Relaxed structures from a DFT study of randomly placed C atoms on N sites in W2N (I41/amd); 3.1 per 100 lattice sites, or 9% of the N sites

They can include metastable forms, forms that only their symmetry keeps from distorting, and reference structures, such as a clean host or a free molecule. Many lattices were held, and may come from another functional. Learned potentials proposed many of the starting structures, and made any amorphous part.

A periodic cell (6 C, 58 N and 128 W atoms), relaxed in PBEsol with the lattice free:
192
Lattice="-6.3718 -10.623 -3.951 10.6239 -6.3751 -3.9538 2.1223 -6.3732 11.8537" pbc="T T T"
W 2.119 -14.877 -6.09
N 4.241 -14.86 -5.889
W 4.242 -16.989 -5.807
W 4.273 -12.747 -5.813
W -2.115 -12.749 -4.07
W 2.114 -12.747 -4.072
W 6.368 -12.746 -4.088
W 6.381 -8.505 -4.09
N 2.139 -14.864 -3.996
N -2.117 -10.643 -3.999
N 2.139 -10.63 -3.981
N 6.384 -14.868 -3.948
N 6.382 -10.629 -3.945
W 0.006 -14.877 -3.824
W 4.263 -14.877 -3.795
W -4.25 -10.624 -3.793
W 0.004 -10.616 -3.823
W 4.259 -10.621 -3.791
W 8.497 -10.612 -3.786
W 4.255 -17.026 -2.108
W 4.245 -12.755 -2.05
W -4.243 -12.736 -2.063
W 0.001 -12.749 -2.058
W -4.246 -8.487 -2.096
W 0.008 -8.484 -2.13
W 4.246 -8.481 -2.102
W 8.495 -8.487 -2.097
W 4.247 -4.24 -2.145
N 2.136 -17.026 -1.971
N 6.381 -17 -1.989
W 8.516 -12.752 -2.05
C -2.134 -12.748 -1.971
C 2.131 -12.748 -1.974
N 6.383 -12.748 -1.993
N 2.116 -8.474 -1.993
N 6.358 -8.498 -1.992
N 2.124 -4.239 -1.962
N 6.368 -4.246 -1.978
W 2.134 -14.857 -1.897
W -2.132 -10.636 -1.9
W 2.126 -10.643 -1.88
N -2.124 -8.476 -1.925
W -2.142 -6.371 -1.873
W 2.125 -6.368 -1.851
W 6.381 -14.869 -1.846
W 6.379 -10.63 -1.839
W 6.377 -6.371 -1.842
W 4.245 -19.125 -0.152
W -0.004 -14.88 -0.168
W 4.258 -14.883 -0.129
W -4.245 -10.611 -0.138
W 0.007 -10.613 -0.129
W 4.237 -10.618 -0.115
W 8.499 -10.615 -0.115
W 0.017 -6.371 -0.114
W 4.243 -6.363 -0.133
W 8.491 -6.361 -0.118
N 4.251 -4.249 -0.052
W 0.006 -2.133 -0.124
N 0.004 -16.99 -0.003
N 4.247 -17 -0.006
N -0.001 -12.752 0.036
N 4.248 -12.754 0.043
N -4.245 -12.746 0.033
N 8.505 -12.738 0.046
N -0.008 -8.499 -0.035
N 4.246 -8.495 -0.004
N 8.504 -8.489 -0.001
N -0.001 -4.259 -0.037
N 0.016 -0.026 -0.003
W 2.122 -16.984 0.128
W 6.377 -16.971 0.117
W -2.125 -12.757 0.124
W 6.376 -12.76 0.106
W 2.12 -12.742 0.121
W 2.125 -8.522 0.111
W 6.376 -8.513 0.109
W 10.63 -8.517 0.118
W 2.122 -4.257 0.14
W -2.124 -8.518 0.167
W 6.374 -19.127 1.847
W -2.121 -14.892 1.849
W 6.376 -14.891 1.842
W 2.119 -10.639 1.842
W 6.372 -10.627 1.823
W 10.629 -10.626 1.848
W 6.377 -6.399 1.844
W 2.126 -19.108 1.853
N 4.251 -19.118 1.938
N -0.004 -14.878 1.929
W 2.119 -14.892 1.856
W -2.118 -10.637 1.86
W 2.122 -6.383 1.87
N 4.251 -14.869 1.974
N 8.494 -14.876 1.984
N 0.003 -10.646 1.974
N 4.249 -10.636 1.991
N 8.493 -10.642 1.99
C 0.01 -6.376 1.985
N 4.272 -6.403 1.963
W 4.245 -4.237 2.047
N -0.03 -2.101 1.973
W 0.002 -17.001 2.098
W 4.247 -16.99 2.098
W -4.259 -12.743 2.124
W -0.002 -12.748 2.13
W 4.246 -12.745 2.132
W 8.499 -12.747 2.138
W -0.001 -8.482 2.065
W 4.263 -8.507 2.095
W 8.505 -8.507 2.096
W -0.003 -4.268 2.063
W 2.114 -16.996 3.824
W -2.119 -12.764 3.832
W 2.135 -12.752 3.807
W 6.374 -12.741 3.838
W 10.608 -12.741 3.837
W -2.124 -8.498 3.835
W 2.126 -8.504 3.83
W 6.368 -8.503 3.812
W 2.134 -4.252 3.799
W 6.37 -21.229 3.865
C 6.365 -19.122 3.941
W 6.362 -17.013 3.866
N 6.384 -14.852 3.941
N 2.12 -10.625 3.943
N 6.365 -10.61 3.922
N 10.602 -10.611 3.949
N 2.096 -19.124 3.95
W 4.252 -19.114 4.032
W -4.236 -14.871 4.047
C -2.124 -14.874 3.95
W -0.014 -14.877 4.03
N 2.148 -14.873 3.958
N -2.124 -10.603 3.963
N 2.127 -6.372 3.969
W 4.256 -14.853 4.076
W 8.5 -14.848 4.086
W -0.007 -10.597 4.077
W 4.242 -10.61 4.092
W 8.497 -10.621 4.092
W 0.001 -6.384 4.083
W 4.248 -6.374 4.062
W -0.002 -17.01 5.761
W 4.237 -16.989 5.773
W 8.496 -17.003 5.803
W -0.001 -12.729 5.786
W 4.241 -12.749 5.807
W 8.498 -12.747 5.812
W -0.002 -8.511 5.811
W 4.246 -8.486 5.792
N 2.112 -16.996 5.928
N 2.114 -12.751 5.897
N 6.367 -12.75 5.934
N -2.126 -12.745 5.922
N 10.625 -12.744 5.937
N 2.121 -8.496 5.933
N 6.369 -8.497 5.909
N 2.123 -4.249 5.898
W 2.126 -19.119 6.049
N -2.122 -16.987 5.966
N 6.361 -16.999 5.966
W 6.378 -14.88 6.04
W 2.108 -10.619 6.048
W 6.373 -10.625 6.027
W -2.141 -14.874 6.051
W 2.135 -14.88 6.059
W 10.627 -14.878 6.053
W -2.124 -10.619 6.064
W 10.639 -10.624 6.052
W 2.121 -6.376 6.068
W 0.016 -14.86 7.831
W 4.25 -14.88 7.763
W 0.008 -10.639 7.824
W 4.254 -10.629 7.782
W 8.489 -10.622 7.769
W 4.246 -6.364 7.817
N 4.282 -12.764 7.903
N 8.518 -12.754 7.914
C 0.009 -12.749 7.881
N -0.003 -8.476 7.911
N 4.232 -8.524 7.892
W 10.629 -12.755 8.033
W -2.126 -12.742 8.011
W 2.121 -12.748 7.991
W 6.381 -12.735 8.027
W 2.118 -8.497 8.033
W 6.363 -8.498 8.007
W 2.129 -10.616 9.722
W 2.122 -6.361 9.75
N -0.001 -10.617 9.925
W 4.245 -8.494 9.992

A periodic cell (6 C, 58 N and 128 W atoms), relaxed in PBEsol with the lattice free:
192
Lattice="-8.4732 -4.2799 7.8992 -8.5228 4.283 -7.9522 -0.022 -12.7156 -7.8563" pbc="T T T"
N -8.559 -6.338 -13.798
W -8.537 -8.453 -13.715
W -10.672 -8.425 -11.968
W -6.429 -8.432 -11.973
N -10.642 -10.533 -11.854
N -6.394 -10.555 -11.81
W -12.77 -10.578 -11.741
W -8.522 -10.58 -11.708
W -4.276 -10.591 -11.691
W -8.517 -6.369 -11.703
W -8.518 -2.077 -11.746
W -12.782 -8.464 -10.018
W -8.536 -8.457 -9.993
W -4.289 -8.436 -9.987
W -8.539 -4.197 -9.984
W -8.538 0.077 -10.037
N -10.666 -8.503 -9.868
N -6.416 -8.48 -9.87
C -10.656 -4.221 -9.911
N -6.392 -4.229 -9.914
W -10.646 -10.6 -9.752
W -10.64 -6.329 -9.816
W -6.386 -6.345 -9.757
W -6.395 -10.59 -9.712
W -12.778 -6.337 -8.06
W -8.531 -2.079 -8.078
W -12.781 -10.586 -8.026
W -8.535 -10.598 -7.972
W -4.285 -10.589 -7.977
W -8.549 -6.327 -8.042
W -4.284 -6.323 -7.977
W -8.514 2.178 -8.042
C -17.009 -12.704 -7.911
N -12.756 -12.69 -7.932
C -8.516 -12.704 -7.886
N -4.263 -12.71 -7.855
N -4.259 -8.468 -7.887
N -12.75 -8.445 -7.922
N -8.507 -8.423 -7.892
N -12.756 -4.195 -7.89
N -8.531 -4.192 -7.888
N -8.506 0.032 -7.938
W -14.902 -12.731 -7.802
W -10.625 -12.727 -7.753
W -6.403 -12.73 -7.79
W -2.128 -12.731 -7.776
W -14.889 -8.466 -7.79
W -10.63 -8.455 -7.768
W -6.391 -8.481 -7.769
W -2.139 -8.481 -7.769
W -10.64 -4.244 -7.814
W -6.384 -4.227 -7.819
W -10.637 0.002 -7.82
W -6.394 0.019 -7.794
W -14.894 -10.565 -6.063
W -2.149 -10.567 -6.054
W -14.892 -6.321 -6.08
W -10.651 -6.323 -6.054
W -6.409 -6.322 -6.057
W -2.147 -6.328 -6.068
W -10.649 -2.065 -6.082
W -6.406 -2.091 -6.07
W -10.654 2.153 -6.103
W -6.389 2.161 -6.056
W -10.655 -10.568 -6.042
W -6.398 -10.573 -6.04
N -12.78 -6.353 -5.961
N -12.773 -2.117 -5.993
N -8.53 -2.123 -5.982
N -12.783 -10.595 -5.927
N -8.527 -10.616 -5.874
N -4.276 -10.624 -5.876
N -8.531 -6.363 -5.938
N -4.281 -6.378 -5.881
N -4.28 -2.139 -5.893
N -8.55 2.131 -5.947
W -12.756 -12.742 -5.834
W -8.49 -12.737 -5.791
W -4.26 -12.732 -5.758
W -12.758 -8.483 -5.826
W -8.494 -8.491 -5.798
W -4.261 -8.489 -5.787
W -12.761 -4.236 -5.798
W -8.482 -4.238 -5.794
W -4.257 -4.241 -5.819
W -8.512 0.022 -5.839
W -10.651 -12.717 -4.073
W -14.892 -8.465 -4.111
W -10.65 -8.475 -4.099
W -6.385 -8.466 -4.068
W -2.157 -8.465 -4.053
W -14.919 -4.217 -4.1
W -10.641 -4.209 -4.051
W -6.39 -4.219 -4.073
W -2.131 -4.227 -4.066
W -10.643 0.017 -4.085
W -6.401 0.025 -4.128
W -6.375 -12.715 -4.037
N -14.868 -10.583 -3.961
N -2.115 -10.573 -3.962
N -10.615 -6.367 -3.951
N -14.869 -6.339 -3.978
N -6.364 -6.334 -3.956
N -2.123 -6.336 -3.975
C -10.622 -2.093 -3.986
N -6.349 -2.081 -3.97
N -10.623 -14.84 -3.897
N -6.376 -14.833 -3.908
N -10.617 -10.598 -3.939
N -6.369 -10.579 -3.94
W -12.743 -6.385 -3.86
W -12.739 -2.12 -3.894
W -8.509 -2.12 -3.881
W -8.504 -14.876 -3.773
W -12.746 -10.638 -3.824
W -8.503 -10.635 -3.78
W -4.253 -10.638 -3.779
W -8.503 -6.377 -3.835
W -4.256 -6.379 -3.785
W -4.251 -2.111 -3.801
W -12.767 -4.23 -2.17
W -12.765 0.036 -2.168
W -8.517 -12.719 -2.075
W -12.756 -8.475 -2.106
W -8.517 -8.475 -2.085
W -8.511 -4.223 -2.127
W -4.259 -4.194 -2.085
W -8.509 0.023 -2.124
W -4.263 0.019 -2.096
N -10.645 -12.753 -1.973
N -10.639 -8.504 -2.009
N -6.405 -8.511 -1.969
W -4.247 -8.476 -2.035
N -14.885 -4.26 -1.997
N -10.649 -4.258 -1.954
N -6.4 -4.259 -1.971
N -2.141 -4.235 -1.967
N -14.883 -0.012 -2.045
N -10.643 -0.022 -1.989
N -6.393 -0.008 -2.034
N -2.137 0.006 -2.019
N -6.397 -12.766 -1.938
W -14.848 -6.372 -1.876
W -10.611 -6.365 -1.853
W -6.388 -6.379 -1.855
W -2.116 -6.388 -1.878
W -14.868 -2.129 -1.9
W -10.603 -2.13 -1.889
W -6.369 -2.132 -1.868
W -2.124 -2.125 -1.858
W -10.623 -14.869 -1.799
W -6.346 -14.873 -1.806
W -10.613 -10.625 -1.835
W -6.377 -10.623 -1.839
W -8.489 -10.604 -0.1
W -12.755 -6.37 -0.09
W -8.506 -6.362 -0.124
W -4.262 -6.358 -0.139
N -12.729 -4.208 -0.079
W -12.767 -2.107 -0.132
W -8.512 -2.107 -0.107
W -4.262 -2.109 -0.133
W -8.499 -14.876 -0.046
N -8.477 -12.708 0.024
C -12.74 -8.483 -0.013
N -8.465 -8.471 0.012
N -8.482 -4.243 -0.027
N -4.231 -4.233 0.018
W -10.627 -8.507 0.087
W -6.356 -8.516 0.131
W -10.611 -4.265 0.139
W -6.358 -4.279 0.128
W -10.622 -6.374 1.841
W -6.366 -2.113 1.844
W -6.368 -6.367 1.852
W -10.636 -2.116 1.859
N -8.508 -10.65 2.004
N -8.501 -6.403 1.975
W -12.736 -4.252 2.017
C -12.751 -2.14 1.967
N -8.48 -2.147 1.989
N -4.25 -2.149 1.966
W -8.485 -12.77 2.12
W -8.5 -8.517 2.108
W -8.478 -4.262 2.074
W -4.225 -4.261 2.117
W -10.615 -4.255 3.782
W -6.382 -4.253 3.81
N -10.605 -6.365 3.941
N -6.371 -6.365 3.95
W -8.483 -6.405 4.075
W -8.488 -4.261 5.804

A periodic cell (6 C, 58 N and 128 W atoms), relaxed in PBEsol with the lattice free:
192
Lattice="-6.375 -10.6249 -3.9514 12.7451 -4.2508 0.0108 -2.1171 -6.3831 11.8628" pbc="T T T"
N 6.379 -14.844 -3.927
W -0.003 -12.736 -2.089
W 4.246 -12.75 -2.09
W -4.251 -8.498 -2.093
W -0.009 -8.481 -2.103
W 4.249 -8.498 -2.118
N 2.117 -12.765 -1.977
N 6.368 -12.768 -1.993
N -2.126 -12.741 -1.972
N -2.129 -8.495 -2.003
N 2.119 -8.511 -1.965
N 6.363 -8.534 -1.975
W -2.129 -10.631 -1.85
W 6.371 -14.894 -1.828
W 2.127 -10.63 -1.838
W 6.374 -10.633 -1.815
W -2.112 -6.377 -1.814
W -0.009 -14.886 -0.083
W 4.238 -14.875 -0.106
W -4.249 -10.612 -0.085
W 0.014 -10.616 -0.111
W 4.24 -10.62 -0.116
W 8.484 -10.632 -0.073
W 0.01 -6.361 -0.097
W 4.253 -6.374 -0.142
W 8.485 -6.372 -0.144
W 0.006 -2.137 -0.096
W 4.255 -2.124 -0.12
N -4.239 -12.773 -0.008
N -0.006 -12.736 0.012
N 4.23 -12.745 0.008
C -4.245 -8.497 0.004
N 0.026 -8.504 -0.007
N 4.255 -8.49 -0.021
N 8.484 -8.469 0.017
C 0.004 -4.245 0.007
N 4.273 -4.244 0.017
N 8.509 -4.239 0.045
W -6.363 -12.778 0.142
W -2.122 -12.771 0.13
W 2.115 -12.755 0.128
W 6.385 -12.76 0.104
W -2.133 -8.516 0.095
W 2.127 -8.517 0.137
W 6.378 -8.503 0.129
W -2.114 -4.242 0.096
W 2.117 -4.245 0.1
W 6.384 -4.24 0.117
W 10.627 -4.233 0.136
W 6.364 -14.89 1.839
W 6.36 -10.619 1.843
W 2.133 -2.098 1.842
W -2.132 -14.86 1.857
W 2.122 -14.891 1.855
W -2.124 -10.64 1.851
W 2.124 -10.632 1.855
W -2.134 -6.377 1.853
W 2.139 -6.381 1.896
C 4.247 -6.38 1.948
W 6.36 -6.383 1.904
N 8.511 -6.384 1.95
W 10.62 -6.361 1.867
N -0.008 -14.881 2.015
N 4.24 -14.895 1.993
N 4.243 -10.658 1.979
N -4.26 -10.631 2.013
N -0.007 -10.634 1.991
N 8.478 -10.633 2.022
N -0.028 -6.384 1.997
N 0.01 -2.138 2
W 4.242 -17.008 2.117
W -4.23 -12.755 2.094
W -0.018 -12.758 2.11
W 4.253 -12.768 2.108
W -4.238 -8.505 2.099
W -0.015 -8.503 2.092
W 4.249 -8.5 2.079
W 8.506 -8.514 2.115
W -0.011 -4.262 2.103
W 4.246 -4.264 2.108
W 8.513 -4.258 2.139
W -6.38 -12.757 3.828
W -2.139 -12.752 3.832
W 2.134 -12.759 3.83
W -2.121 -8.506 3.827
W 2.098 -8.508 3.818
W 10.624 -8.502 3.848
W 2.123 -4.254 3.836
W 2.122 -17.009 3.852
N -6.364 -14.88 3.93
N 6.387 -14.893 3.93
W 6.369 -12.765 3.857
N 6.379 -10.654 3.943
W 6.377 -8.498 3.868
N -2.114 -14.874 3.957
N 2.134 -14.881 3.958
N -2.115 -10.631 3.951
N 2.132 -10.631 3.955
N -2.127 -6.381 3.958
N 2.114 -6.39 3.991
W 4.263 -6.379 4.04
C 6.376 -6.382 3.997
W 8.487 -6.388 4.046
N 10.649 -6.375 3.967
W -4.238 -14.889 4.092
W 0.008 -14.886 4.109
W 4.252 -14.87 4.092
W -4.236 -10.622 4.109
W 0.009 -10.614 4.09
W 4.255 -10.638 4.077
W 8.497 -10.632 4.114
W 0.004 -6.382 4.09
W -4.252 -17.02 5.807
W -0.007 -16.984 5.827
W 0.006 -12.758 5.816
W 4.252 -12.736 5.781
W 8.498 -12.739 5.828
W 0.001 -8.511 5.816
W 4.242 -8.53 5.79
W 8.495 -8.515 5.809
W -0.001 -4.259 5.791
W 4.263 -17.003 5.857
C 6.372 -17.007 5.934
N 2.137 -12.755 5.93
W -4.26 -12.745 5.854
N -2.103 -12.747 5.929
N -2.122 -8.501 5.927
N 2.126 -8.499 5.921
N 2.12 -4.26 5.94
N -2.138 -16.986 5.96
N 2.101 -17.01 5.95
W -6.368 -14.872 6.025
W 6.384 -14.89 6.027
N 6.371 -12.731 5.959
W 6.377 -10.62 6.048
N 6.364 -8.491 5.969
N 10.615 -8.508 5.954
W 2.138 -19.134 6.058
W -2.104 -14.878 6.057
W 2.119 -14.885 6.063
W -2.102 -10.63 6.053
W 2.137 -10.629 6.055
W -2.133 -6.377 6.061
W 2.134 -6.378 6.087
W 6.391 -6.378 6.088
W 0.005 -19.124 7.784
W 4.247 -19.126 7.775
W -4.25 -14.885 7.764
W 0.002 -14.873 7.795
W 4.26 -14.865 7.788
W -4.25 -10.621 7.761
W 0.007 -10.63 7.773
W 4.243 -10.627 7.791
W 8.506 -10.624 7.797
W 0.014 -6.376 7.791
W 4.244 -6.381 7.812
N -4.236 -17.002 7.909
N 0.01 -16.999 7.926
N 8.506 -12.753 7.93
N 0.011 -12.747 7.917
N 4.265 -12.744 7.872
N 0.01 -8.505 7.918
N 4.265 -8.504 7.886
N 8.508 -8.505 7.909
W -6.367 -16.997 8.037
W 2.137 -17.019 8.045
N 4.261 -16.99 7.954
W 6.383 -17.002 8.032
N -4.239 -12.752 7.954
W -2.122 -12.763 8.027
W 2.129 -12.756 8.033
W -2.116 -8.503 8.03
W 2.129 -8.502 8.027
W -2.117 -17.015 8.057
W 6.388 -12.78 8.058
W 6.384 -8.489 8.067
W 10.628 -8.507 8.056
W 6.375 -14.883 9.777
W -2.128 -10.64 9.773
W 2.135 -10.629 9.787
W 6.368 -10.637 9.809
W -2.114 -6.396 9.772
N -4.256 -10.639 9.858
N -0.017 -10.648 9.867
C 4.252 -10.635 9.883
N 8.519 -10.639 9.898
N 0.005 -6.411 9.887
W 0.003 -12.766 10.017
W 8.502 -12.753 10.029
W 4.263 -12.749 9.97
W 0.012 -8.514 10.02
W 4.25 -8.518 9.984
